Relaxed surfaces of Ca3Zr2O7 (I4/mmm)

Miller indices refer to the conventional cell with roughly a = 4.1 Å, c = 19.9 Å. A slab's termination, or an adsorbate's site, needn't be the most stable one. Unless it was free, the lattice is the bulk crystal's, which may come from another functional.

A (110) slab (12 Ca, 28 O and 8 Zr atoms), relaxed in r2SCAN with the first 20 atoms held:
48
Lattice="5.806 0 0 -2.903 10.0683 0 0 0 26.632" pbc="T T F"
Ca 0 0 11.865
O 2.903 0 11.865
Zr 2.903 2.082 11.865
Ca 0 3.763 11.865
O 2.903 4.134 11.865
O 0 5.934 11.865
Ca 2.903 6.305 11.865
Zr 0 7.986 11.865
O 1.452 2.036 13.316
O 4.355 2.036 13.316
O -1.452 8.032 13.316
O 1.452 8.032 13.316
O 0 0 14.768
Ca 2.903 0 14.768
Zr 0 2.082 14.768
Ca 2.903 3.763 14.768
O 0 4.134 14.768
O 2.903 5.934 14.768
Ca 0 6.305 14.768
Zr 2.903 7.986 14.768
O 3.758 2.032 8.205
O 0.855 8.036 8.205
O 0.348 0 8.623
Zr -0.267 1.996 8.968
O 0.259 3.986 9.008
O 3.162 6.083 9.008
Zr 2.636 8.072 8.968
Ca 2.629 0 9.132
Ca 2.582 3.84 9.08
Ca -0.321 6.229 9.08
O 1.693 1.965 10.202
O -1.21 8.103 10.202
O 4.784 1.867 10.785
O 1.881 8.202 10.785
O 1.881 1.867 15.847
O -1.022 8.202 15.847
O 4.596 1.965 16.43
O 1.693 8.103 16.43
Ca 5.532 0 17.5
Ca -0.321 3.84 17.552
O 3.162 3.986 17.624
O 0.259 6.083 17.624
Ca 2.582 6.229 17.552
Zr 2.636 1.996 17.664
Zr -0.267 8.072 17.664
O 3.251 0 18.009
O 0.855 2.032 18.428
O -2.048 8.036 18.428

A (110) slab (12 Ca, 28 O and 8 Zr atoms), relaxed in r2SCAN with the first 24 atoms held:
48
Lattice="5.806 0 0 -2.903 10.0683 0 0 0 25.1805" pbc="T T F"
O 1.452 2.036 10.413
O 4.355 2.036 10.413
O -1.452 8.032 10.413
O 1.452 8.032 10.413
Ca 0 0 11.865
O 2.903 0 11.865
Zr 2.903 2.082 11.865
Ca 0 3.763 11.865
O 2.903 4.134 11.865
O 0 5.934 11.865
Ca 2.903 6.305 11.865
Zr 0 7.986 11.865
O 1.452 2.036 13.316
O 4.355 2.036 13.316
O -1.452 8.032 13.316
O 1.452 8.032 13.316
O 0 0 14.768
Ca 2.903 0 14.768
Zr 0 2.082 14.768
Ca 2.903 3.763 14.768
O 0 4.134 14.768
O 2.903 5.934 14.768
Ca 0 6.305 14.768
Zr 2.903 7.986 14.768
Ca 2.903 0 7.667
O 1.614 1.937 7.67
O 4.192 1.937 7.67
O -1.289 8.132 7.67
O 1.289 8.132 7.67
Zr 0 2.053 8.84
Zr 2.903 8.015 8.84
Ca 2.903 3.622 8.933
Ca 0 6.446 8.933
O 0 4.121 9.295
O 2.903 5.947 9.295
O 0 0 9.462
O 1.272 1.998 16.507
O 4.534 1.998 16.507
O -1.631 8.07 16.507
O 1.631 8.07 16.507
Ca 0 0 17.176
O 2.903 0 17.181
Ca 0 3.904 17.266
O 2.903 4 17.258
O 0 6.069 17.258
Ca 2.903 6.165 17.266
Zr 2.903 2.015 17.615
Zr 0 8.053 17.615

A (110) slab (12 Ca, 28 O and 8 Zr atoms), relaxed in r2SCAN with the first 24 atoms held:
48
Lattice="5.806 0 0 -2.903 10.0683 0 0 0 25.1805" pbc="T T F"
O 1.452 2.036 10.413
O 4.355 2.036 10.413
O -1.452 8.032 10.413
O 1.452 8.032 10.413
Ca 0 0 11.865
O 2.903 0 11.865
Zr 2.903 2.082 11.865
Ca 0 3.763 11.865
O 2.903 4.134 11.865
O 0 5.934 11.865
Ca 2.903 6.305 11.865
Zr 0 7.986 11.865
O 1.452 2.036 13.316
O 4.355 2.036 13.316
O -1.452 8.032 13.316
O 1.452 8.032 13.316
O 0 0 14.768
Ca 2.903 0 14.768
Zr 0 2.082 14.768
Ca 2.903 3.763 14.768
O 0 4.134 14.768
O 2.903 5.934 14.768
Ca 0 6.305 14.768
Zr 2.903 7.986 14.768
O 1.635 1.958 7.688
O 4.171 1.958 7.688
O -1.268 8.111 7.688
O 1.268 8.111 7.688
Ca 2.903 0 7.786
Zr 0 2.05 8.832
Zr 2.903 8.018 8.832
Ca 2.903 3.628 8.949
Ca 0 6.44 8.949
O 0 4.116 9.294
O 2.903 5.952 9.294
O 0 0 9.406
O 1.282 1.991 16.495
O 4.524 1.991 16.495
O -1.621 8.077 16.495
O 1.621 8.077 16.495
Ca 0 0 17.178
O 2.903 0 17.24
O 2.903 4.003 17.246
O 0 6.066 17.246
Ca 0 3.9 17.267
Ca 2.903 6.168 17.267
Zr 2.903 2.024 17.626
Zr 0 8.044 17.626

A (101) slab (18 Ca, 42 O and 12 Zr atoms), relaxed in r2SCAN with the first 26 atoms held:
72
Lattice="8.211 0 0 -2.0527 10.2754 0 0 0 27.0882" pbc="T T F"
Ca 0 9.045 11.533
Ca 4.105 9.045 11.533
O 0 0.765 11.939
O 4.105 0.765 11.939
Ca 2.053 2.457 12.285
Ca 6.158 2.457 12.285
O 2.053 4.584 12.718
O 6.158 4.584 12.718
O 0 6.64 13.137
Zr 2.053 6.595 13.128
O 4.105 6.64 13.137
Zr 6.158 6.595 13.128
O 2.053 8.635 13.544
O 6.158 8.635 13.544
Zr 0 0.4 13.96
O 2.053 0.355 13.951
Zr 4.105 0.4 13.96
O 6.158 0.355 13.951
O 0 2.411 14.37
O 4.105 2.411 14.37
Ca 0 4.538 14.804
Ca 4.105 4.538 14.804
O 2.053 6.23 15.149
O 6.158 6.23 15.149
Ca 0 8.225 15.555
Ca 4.105 8.225 15.555
O 3.58 1.403 7.935
Ca 0.177 9.838 8.014
O 0.132 2.101 8.111
O 0.082 7.464 8.359
Ca 2.13 3.092 8.458
Ca 6.419 3.298 8.756
O 6.145 5.424 9.117
O 2.277 5.262 9.175
Zr 1.996 7.253 9.236
Zr 6.264 7.393 9.2
O -1.542 9.455 9.391
O 4.141 7.537 9.548
O 1.653 9.324 9.62
Zr 4.189 1.099 9.848
Zr 0.002 1.164 9.894
O 6.192 0.686 10.007
O 2.064 1.523 10.189
O 4.591 3.087 10.19
O -0.463 3.106 10.619
Ca 4.209 5.197 10.574
Ca -0.057 5.189 11.108
O 1.566 7.091 11.113
O 6.61 7.247 11.108
Ca 6.215 1.806 15.98
O 5.707 10.024 15.981
O 2.54 10.179 15.975
Ca 1.949 1.798 16.514
O 6.622 3.888 16.469
O 1.567 3.908 16.898
O 4.095 5.472 16.899
O -0.034 6.309 17.082
Zr 6.156 5.831 17.194
Zr 1.969 5.896 17.24
O 2.452 7.946 17.468
O -0.036 9.733 17.54
O 5.647 7.815 17.697
O 3.881 1.733 17.914
Zr 6.052 9.877 17.888
Zr 2.109 10.017 17.853
O 0.013 1.571 17.971
Ca -0.261 3.697 18.332
Ca 4.028 3.902 18.63
O 4.024 9.806 18.729
O 6.027 4.894 18.977
Ca 3.928 7.432 19.074
O 2.578 5.592 19.153

A (001) slab (12 Ca, 28 O and 8 Zr atoms), relaxed in r2SCAN with the first 24 atoms held:
48
Lattice="4.1055 0 0 0 8.211 0 0 0 35.1566" pbc="T T F"
O 2.053 2.053 13.444
O 2.053 6.158 13.444
Ca 0 0 13.815
Ca 0 4.105 13.815
O 2.053 0 15.542
O 0 2.053 15.542
Zr 2.053 2.053 15.496
O 2.053 4.105 15.542
O 0 6.158 15.542
Zr 2.053 6.158 15.496
Ca 0 0 17.578
O 2.053 2.053 17.578
Ca 0 4.105 17.578
O 2.053 6.158 17.578
O 2.053 0 19.614
O 0 2.053 19.614
O 2.053 4.105 19.614
O 0 6.158 19.614
Zr 2.053 2.053 19.66
Zr 2.053 6.158 19.66
Ca 0 0 21.342
Ca 0 4.105 21.342
O 2.053 2.053 21.713
O 2.053 6.158 21.713
O 0 7.293 7.662
Ca 2.053 6.443 7.89
O 2.053 4.457 9.256
Zr 0 0.09 9.446
O 0 2.113 9.355
O 2.053 8.062 9.58
Zr 0 4.123 9.767
O 0 6.156 10.154
Ca 2.053 1.85 11.314
Ca 2.053 6.421 11.251
O 0 0.295 11.599
O 0 3.69 11.638
O 0 3.69 23.518
O 0 0.295 23.557
Ca 2.053 1.85 23.842
Ca 2.053 6.421 23.905
O 0 6.156 25.002
Zr 0 4.123 25.389
O 2.053 8.062 25.577
Zr 0 0.09 25.71
O 0 2.113 25.802
O 2.053 4.457 25.901
Ca 2.053 6.443 27.267
O 0 7.293 27.495
